Relaxed point defects in RbCdN3O6 (R3)

Each is one defect in a periodic cell, named by the atoms that it adds and removes. Nearby atoms may have rearranged, and its site needn't be the most stable one. Unless it was free, the lattice is the bulk crystal's, which may come from another functional.

Cd in place of one O atom (Cd9N24O47Rb8, charge -2), loosely relaxed in r2SCAN+rVV10:
88
Lattice="7.5568 4.3629 6.0543 -7.5568 4.3629 6.0543 0 -8.7258 6.0543" pbc="T T T"
O -1.741 -0.087 2.473
O 0.849 -1.613 2.552
O 0.942 1.434 2.564
Rb -0.072 -4.388 3.201
O -1.885 -1.807 3.739
O 2.413 -0.827 3.78
O -0.614 2.253 3.786
Cd -0.036 -0.101 4.195
O 4.617 0.616 5.541
O 1.985 2.159 5.514
O 4.704 3.633 5.538
O -2.896 0.656 5.617
O -5.65 2.213 5.598
O -3.018 3.636 5.622
O 0.862 -5.833 5.715
O -2.087 -4.156 5.733
O 0.825 -2.891 5.666
N 1.47 1.028 5.757
N 0.146 -1.831 5.876
N -1.64 0.715 5.86
Rb -0.036 -8.617 6.086
O -5.686 0.404 6.748
O 1.947 0.412 6.739
O 2.529 -5.05 6.787
O 6.171 1.412 6.773
O -1.31 1.476 6.791
O 3.276 4.564 6.818
O -4.45 4.666 6.823
O -1.961 -5.963 6.942
O -0.508 -1.807 6.942
Cd -3.844 2.118 7.225
Cd 3.728 2.148 7.189
Cd 0.071 -4.297 7.495
Cd -2.858 -3.898 7.978
O 4.66 -3.767 8.531
O 0.772 2.83 8.523
O -5.707 -2.17 8.572
O 2.279 -2.096 8.602
O -2.77 -0.652 8.592
O 4.706 -0.584 8.649
O -1.846 4.34 8.584
O 0.801 5.868 8.571
N 2.023 2.943 8.735
N -3.57 0.299 8.805
N 3.933 0.402 8.824
N -5.464 2.843 8.84
N -2.358 3.207 8.823
N 5.217 3.19 8.802
N 0.226 -6.278 8.916
N 1.613 -3.124 8.938
Rb 0.146 0.07 9.123
Rb 3.705 6.247 9.203
N -1.21 -3.567 9.497
O 6.229 -2.99 9.738
O 2.33 3.698 9.71
O -5.751 -3.899 9.823
O -0.684 -2.469 9.809
O -4.361 0.147 9.776
O 3.16 0.338 9.806
O -1.872 2.581 9.792
O -0.678 6.834 9.77
O 2.061 -3.742 9.949
Cd -3.777 -2.311 10.146
Cd -0.062 4.365 10.204
Cd 3.92 -2.145 10.359
O -1.712 -0.111 11.528
N -2.126 -1.313 11.644
O 1.168 -1.332 11.656
O 0.818 1.602 11.667
N 5.428 -1.111 11.782
Rb 3.542 2.44 11.837
N -1.699 5.084 11.834
N 1.379 5.434 11.849
N -3.677 -4.029 11.894
N 4.079 -4.036 11.915
N -5.436 -1.405 11.895
N 0.066 2.605 11.867
Rb 0.002 -4.336 12.048
N 2.36 -1.47 12.125
Rb -3.784 2.061 12.103
O -1.736 -1.921 12.681
O -0.757 2.496 12.8
O 2.589 -0.751 13.17
Cd 0.015 -0.05 13.201
N -1.658 0.681 14.799
N 0.121 -1.814 14.862
N 1.33 1.07 14.885
Rb -3.781 -2.151 15.097

Cd in place of one O atom (Cd9N24O47Rb8, charge +1, atomic moments summing to 0.8 μB), relaxed in r2SCAN+rVV10:
88
Lattice="7.5568 4.3629 6.0543 -7.5568 4.3629 6.0543 0 -8.7258 6.0543" pbc="T T T"
O 0.935 -1.637 2.495
O 0.973 1.299 2.487
O -1.708 0.118 2.657
O 2.458 -0.804 3.735
O -1.841 -1.706 3.759
Cd -1.143 2.747 4.016
Cd 0.115 -0.253 4.221
O 0.983 -5.971 5.512
O -2.839 0.642 5.527
O -1.696 -4.419 5.648
O 0.891 -2.889 5.612
O 4.602 0.719 5.602
O -5.529 2.169 5.617
O 1.875 2.229 5.593
O -2.737 3.497 5.571
O 4.603 3.761 5.616
N -1.595 0.843 5.71
N 1.441 1.055 5.77
N 0.15 -1.904 5.899
Rb -3.76 -2.198 6.087
Rb 3.79 -2.181 6.085
Rb 7.508 4.368 6.065
O 2.531 -5.127 6.72
O 1.931 0.422 6.729
O -4.18 4.594 6.667
O -5.621 0.388 6.791
O -1.266 1.381 6.795
O 6.143 1.525 6.842
O 3.094 4.68 6.802
O -1.901 -6.154 6.876
O -0.609 -2.039 6.879
Cd 0.124 -4.495 7.201
Cd -3.759 2.067 7.246
Cd 3.713 2.238 7.257
O 4.622 -3.673 8.649
O -5.514 -2.213 8.616
O 2.009 -2.193 8.604
O -2.874 -0.666 8.604
O 4.614 -0.593 8.611
O -1.794 4.348 8.61
N 0.475 -6.275 8.685
O -2.806 -3.802 8.656
O 0.853 2.858 8.675
N -3.595 0.347 8.847
N 3.909 0.429 8.845
N -5.39 2.871 8.786
N -2.295 3.205 8.82
O 0.712 5.957 8.764
N 1.493 -3.319 8.863
N 2.093 2.977 8.9
N 5.256 3.371 8.892
N -1.577 -3.792 9.003
Rb 3.424 6.484 8.997
Rb 3.75 -6.511 9.104
Rb 7.532 -0.059 9.101
Rb 0.011 -0.001 9.114
O -5.559 -3.971 9.825
O 6.171 -2.825 9.849
O -4.374 0.256 9.818
O 3.142 0.354 9.83
O -1.861 2.589 9.818
O 1.91 -3.888 9.897
O -1.251 -2.917 9.851
O 2.41 3.713 9.861
O -0.805 6.945 9.887
Cd -3.709 -2.199 10.202
Cd 3.754 -2.11 10.278
Cd -0.089 4.373 10.328
O 0.877 -1.413 11.666
O -1.79 -0.017 11.664
O 0.857 1.579 11.668
N -3.396 -4.114 11.773
N -5.338 -1.507 11.817
N 3.901 -3.944 11.898
N 2.119 -1.31 11.888
N -2.274 -1.167 11.866
N 5.243 -1.133 11.95
N 0.129 2.581 11.901
N -1.72 5.17 11.919
N 1.456 5.424 11.908
Rb 0.177 -4.09 12.394
O -1.806 -1.799 12.841
O 2.442 -0.608 12.87
O -0.66 2.478 12.87
Cd -0.051 0.064 13.33
N -1.699 0.805 14.938
N 1.493 1.044 14.937
N 0.013 -1.721 15.008

Cd in place of one O atom (Cd9N24O47Rb8, charge +3, atomic moments summing to 0.8 μB), loosely relaxed in r2SCAN+rVV10:
88
Lattice="7.5568 4.3629 6.0543 -7.5568 4.3629 6.0543 0 -8.7258 6.0543" pbc="T T T"
O 1.044 1.349 2.17
O 0.941 -1.606 2.47
O -1.625 0.092 2.633
O -1.861 -1.709 3.747
O 2.39 -0.642 3.706
Cd 0.054 -0.389 4.251
Cd -0.743 2.886 4.334
O -2.873 0.732 5.352
O 0.995 -5.987 5.458
O 1.16 2.36 5.483
O 4.441 3.692 5.502
O 0.869 -2.761 5.606
O 4.612 0.72 5.619
N -1.67 1.004 5.582
O -5.476 2.189 5.644
O -1.748 -4.449 5.667
N 1.177 1.099 5.717
O -2.568 3.504 5.674
N 0.098 -1.837 6.011
Rb -3.803 -2.158 6.082
O 1.976 0.707 6.571
O -4.107 4.604 6.621
O 2.517 -5.156 6.718
O -5.565 0.398 6.8
O -1.336 1.253 6.761
O 6.145 1.569 6.841
O 3.065 4.684 6.785
O -1.711 -6.195 6.911
Cd 0.151 -4.432 7.018
O -0.628 -2.094 6.987
Cd -3.756 2.089 7.286
Cd 3.756 2.261 7.279
N 0.481 -6.365 8.445
O -5.484 -2.22 8.58
O -2.879 -0.663 8.616
O 4.588 -0.629 8.591
O 4.556 -3.656 8.65
O 0.88 2.875 8.671
O -1.743 4.328 8.667
O -2.702 -3.923 8.762
O 1.883 -2.455 8.813
N 3.864 0.383 8.799
N -5.4 2.968 8.784
N -2.234 3.175 8.844
N 1.308 -3.564 8.864
N -3.591 0.356 8.856
N 2.122 2.984 8.882
N 5.278 3.383 8.871
O 0.836 6.037 8.915
Rb 3.554 6.495 9.031
Rb 0.001 0.043 9.168
N -1.589 -3.962 9.342
O 1.543 -4.322 9.836
O -5.493 -3.952 9.827
O -4.383 0.278 9.818
O 3.07 0.302 9.762
O -1.813 2.53 9.823
O 2.47 3.696 9.847
O -0.866 6.925 9.835
O 6.108 -2.819 9.857
O -1.218 -2.955 9.984
Cd -3.711 -2.171 10.186
Cd 3.748 -2.097 10.294
Cd -0.033 4.367 10.371
O -1.766 0.01 11.606
O 0.944 -1.344 11.706
O 0.883 1.579 11.686
N -3.264 -4.118 11.779
N 3.78 -3.993 11.813
N -5.334 -1.524 11.8
N -2.251 -1.126 11.843
N 2.192 -1.273 11.912
N 0.149 2.574 11.915
N -1.713 5.185 11.934
N 1.513 5.441 11.923
N 5.302 -1.195 12.034
Rb -0.098 8.618 11.966
Rb -3.715 2.194 12.111
Rb 0.165 -3.846 12.629
O -1.803 -1.731 12.846
O 2.56 -0.599 12.892
O -0.654 2.467 12.873
Cd -0.052 0.089 13.353
N -1.765 0.817 14.939
N 1.535 1.041 14.937
N 0.046 -1.696 15.049
Rb -3.647 -2.191 15.102
Rb -0.009 4.284 15.08

Cd in place of one Rb atom (Cd9N24O48Rb7, charge +1), loosely relaxed in r2SCAN+rVV10:
88
Lattice="7.5568 4.3629 6.0543 -7.5568 4.3629 6.0543 0 -8.7258 6.0543" pbc="T T T"
O 0.898 -1.532 2.709
O -1.763 -0.008 2.702
O 0.89 1.541 2.715
O -1.775 -1.834 3.811
O 2.488 -0.624 3.81
O -0.7 2.458 3.812
Cd 0.002 0.001 4.313
O -1.618 -4.45 5.527
O 4.66 0.801 5.535
O -3.037 3.617 5.523
O 0.873 -2.864 5.674
O -2.911 0.67 5.675
O 2.055 2.182 5.675
O 0.669 -6.62 5.843
O -6.055 2.715 5.849
O 5.377 3.874 5.838
N 0.172 -1.842 5.918
N -1.676 0.774 5.92
N 1.52 1.064 5.921
Rb -3.704 -2.198 6.028
Rb 3.752 -2.124 6.028
Rb -0.04 4.297 6.025
O 2.11 -5.249 6.586
O -5.589 0.785 6.596
O 3.484 4.448 6.598
O -1.944 -6.052 6.887
O -0.629 -1.946 6.876
O 2.004 0.423 6.881
O 6.217 1.347 6.883
O -1.364 1.518 6.878
O -4.257 4.703 6.89
Cd -0.04 -4.404 7.324
Cd -3.788 2.23 7.328
Cd 3.838 2.161 7.325
O 4.689 -3.666 8.48
O -5.516 -2.232 8.486
O 0.829 5.879 8.479
O -2.921 -3.716 8.641
O 2.046 -2.222 8.63
O -2.938 -0.665 8.632
O 4.68 -0.677 8.639
O 0.903 2.868 8.637
O -1.753 4.377 8.643
N 0.133 -6.192 8.932
N -1.686 -3.619 8.906
N 1.58 -3.363 8.888
N -3.695 0.308 8.893
N 3.982 0.346 8.904
N -5.42 2.981 8.928
N 2.125 3.037 8.893
N 5.303 3.208 8.925
N -2.286 3.259 8.906
Rb 3.742 -6.524 9.108
Rb -7.509 0.023 9.103
Rb 0.002 -0.007 9.08
Rb 3.781 6.484 9.099
O -5.736 -3.937 9.748
O 6.268 -3.015 9.749
O 2.112 -3.978 9.848
O -4.497 0.158 9.85
O -0.53 6.917 9.753
O -1.384 -2.898 9.882
O 3.206 0.241 9.878
O -1.808 2.638 9.88
O 2.387 3.806 9.852
Cd -3.819 -2.226 10.272
Cd 3.832 -2.203 10.271
Cd -0.01 4.408 10.273
O 0.935 -1.586 11.567
O -1.839 -0.023 11.569
O 0.901 1.598 11.575
N -3.624 -4.024 11.872
N 4.429 -3.994 11.895
N -5.676 -1.853 11.894
N 2.161 -1.504 11.876
N -2.376 -1.126 11.88
N 5.293 -1.14 11.87
N 0.222 2.623 11.879
N -1.662 5.146 11.874
N 1.243 5.826 11.9
O -1.856 -1.746 12.833
O 2.436 -0.748 12.833
O -0.574 2.477 12.832
Cd 0 -0.012 13.089
N 0.213 -1.788 14.77
N -1.641 0.698 14.765
N 1.434 1.064 14.77
Cd -0.002 -0.016 17.299

N in place of one O atom (Cd8N25O47Rb8, charge +1), loosely relaxed in r2SCAN+rVV10:
88
Lattice="7.5568 4.3629 6.0543 -7.5568 4.3629 6.0543 0 -8.7258 6.0543" pbc="T T T"
O 0.912 -1.501 2.539
O -1.751 -0.008 2.569
O 0.785 1.614 2.573
Rb 3.774 2.154 3.048
O 2.473 -0.671 3.73
O -1.791 -1.776 3.759
O -0.678 2.59 3.79
Cd 0.02 -0.007 4.201
O -2.838 3.792 5.508
O 0.808 -5.925 5.574
O -1.812 -4.395 5.592
O 0.858 -2.831 5.566
O 4.682 0.638 5.585
O -2.86 0.682 5.581
O 2.041 2.132 5.581
O -5.51 2.189 5.583
O 4.649 3.695 5.568
N -1.62 0.774 5.813
N 1.501 1.011 5.81
N 0.145 -1.834 5.872
Rb 3.784 -2.162 6.055
Rb 7.527 4.315 6.06
Rb 0.1 4.28 6.2
O -4.344 4.679 6.734
O -1.871 -6.17 6.771
O 2.316 -5.091 6.843
O -5.558 0.446 6.809
O 1.949 0.375 6.788
O -1.297 1.497 6.781
O 6.228 1.487 6.783
O 3.146 4.627 6.764
O -0.627 -2 6.851
Cd -0.033 -4.385 7.168
Cd -3.735 2.216 7.214
Cd 3.797 2.164 7.232
O -5.538 -2.202 8.545
N -2.472 -3.859 8.56
O 4.665 -3.728 8.592
O 1.96 -2.225 8.588
O 4.628 -0.679 8.606
O -1.752 4.344 8.637
O 0.865 5.888 8.629
O -2.895 -0.757 8.697
O 0.926 2.835 8.67
N 1.417 -3.341 8.83
N 3.935 0.352 8.845
N -5.405 2.97 8.814
N 5.284 3.224 8.849
N 0.076 -6.089 8.851
N -3.554 0.317 8.855
N 2.17 2.947 8.873
N -2.281 3.214 8.852
Rb 7.52 0.018 9.046
Rb 0.05 0.069 9.083
Rb 3.736 6.427 9.094
N -1.745 -3.368 9.288
O -5.513 -3.951 9.747
O 1.888 -3.989 9.789
O 6.224 -2.904 9.793
O -4.394 0.304 9.784
O 3.141 0.271 9.807
O -1.823 2.567 9.818
O 2.5 3.691 9.822
O -0.627 6.849 9.814
O -0.99 -2.828 10.03
Cd 3.746 -2.22 10.225
Cd 0.012 4.366 10.289
Cd -4.003 -2.059 10.351
O -1.773 -0.034 11.6
O 0.882 1.516 11.642
O 0.902 -1.537 11.662
N 3.925 -4.018 11.841
N -3.575 -3.939 11.808
N -2.306 -1.156 11.832
N -5.525 -1.444 11.916
N 2.148 -1.442 11.872
N 5.222 -1.168 11.857
N 0.181 2.543 11.882
N -1.638 5.118 11.869
N 1.516 5.43 11.89
Rb 3.774 2.216 12.05
O -1.867 -1.795 12.81
O 2.49 -0.724 12.836
O -0.61 2.456 12.846
Cd -0.016 -0.02 13.265
N 1.521 1.023 14.841
N 0.153 -1.812 14.895
N -1.651 0.74 14.875

N in place of one O atom (Cd8N25O47Rb8, charge -1), loosely relaxed in r2SCAN+rVV10:
88
Lattice="7.5568 4.3629 6.0543 -7.5568 4.3629 6.0543 0 -8.7258 6.0543" pbc="T T T"
O 0.895 1.512 2.549
O 0.862 -1.526 2.577
O -1.785 -0.003 2.566
Rb 0.016 -4.369 3.07
O -1.858 -1.758 3.775
O 2.421 -0.712 3.79
O -0.581 2.418 3.786
Cd -0.021 0.008 4.215
O 0.9 -5.843 5.634
O -1.753 -4.392 5.556
O 0.878 -2.833 5.597
O -2.909 0.652 5.6
O 4.659 0.655 5.601
O -5.569 2.162 5.588
O 2.004 2.183 5.602
O 4.659 3.705 5.604
O -2.942 3.709 5.675
N 0.177 -1.794 5.786
N -1.668 0.756 5.833
N 1.47 1.059 5.838
Rb 0.012 -8.7 6.08
Rb -3.77 -2.212 6.138
O -0.617 -1.834 6.747
O -1.806 -6.151 6.767
O 2.498 -5.047 6.8
O -5.644 0.403 6.791
O 1.941 0.42 6.805
O -1.349 1.476 6.804
O 6.222 1.469 6.803
O 3.182 4.66 6.818
O -4.45 4.633 6.863
Cd -3.813 2.166 7.249
Cd 3.766 2.18 7.244
Cd -0.051 -4.318 7.299
N -2.843 -3.669 8.639
O 4.677 -3.711 8.61
O 2.051 -2.194 8.615
O 4.667 -0.652 8.614
O -2.898 -0.552 8.587
O 0.874 2.816 8.616
O -1.769 4.361 8.619
O 0.89 5.882 8.625
O -5.618 -2.18 8.664
N -1.622 -3.567 8.804
N -3.648 0.425 8.847
N 0.198 -6.191 8.866
N 1.528 -3.324 8.85
N 3.958 0.37 8.855
N -5.455 2.926 8.875
N 2.112 2.915 8.855
N -2.312 3.243 8.86
N 5.237 3.237 8.854
Rb 3.776 -6.533 9.095
Rb -3.749 -6.448 9.113
Rb -0.028 -0.085 9.114
O 2.007 -3.954 9.823
O 6.232 -2.9 9.82
O -1.137 -2.808 9.789
O -4.409 0.298 9.835
O 3.184 0.284 9.833
O -1.848 2.607 9.832
O 2.428 3.625 9.835
O -0.612 6.815 9.823
O -5.685 -3.958 9.851
Cd -3.675 -2.227 10.23
Cd 3.792 -2.188 10.263
Cd -0.006 4.344 10.254
O 0.911 -1.529 11.645
O -1.754 -0.016 11.653
O 0.873 1.525 11.653
N 5.281 -1.155 11.85
N 3.964 -3.987 11.901
N -5.407 -1.396 11.885
N 2.152 -1.433 11.874
N -2.297 -1.138 11.898
N 0.158 2.544 11.881
N -1.656 5.113 11.886
N 1.456 5.4 11.869
Rb -0.056 -4.314 12.044
N -3.627 -3.979 11.979
Rb -3.78 2.147 12.124
O 2.474 -0.715 12.844
O -0.632 2.461 12.847
O -1.821 -1.763 12.878
Cd 0.011 -0.023 13.283
N 0.18 -1.822 14.911
N -1.64 0.743 14.901
N 1.448 1.033 14.907
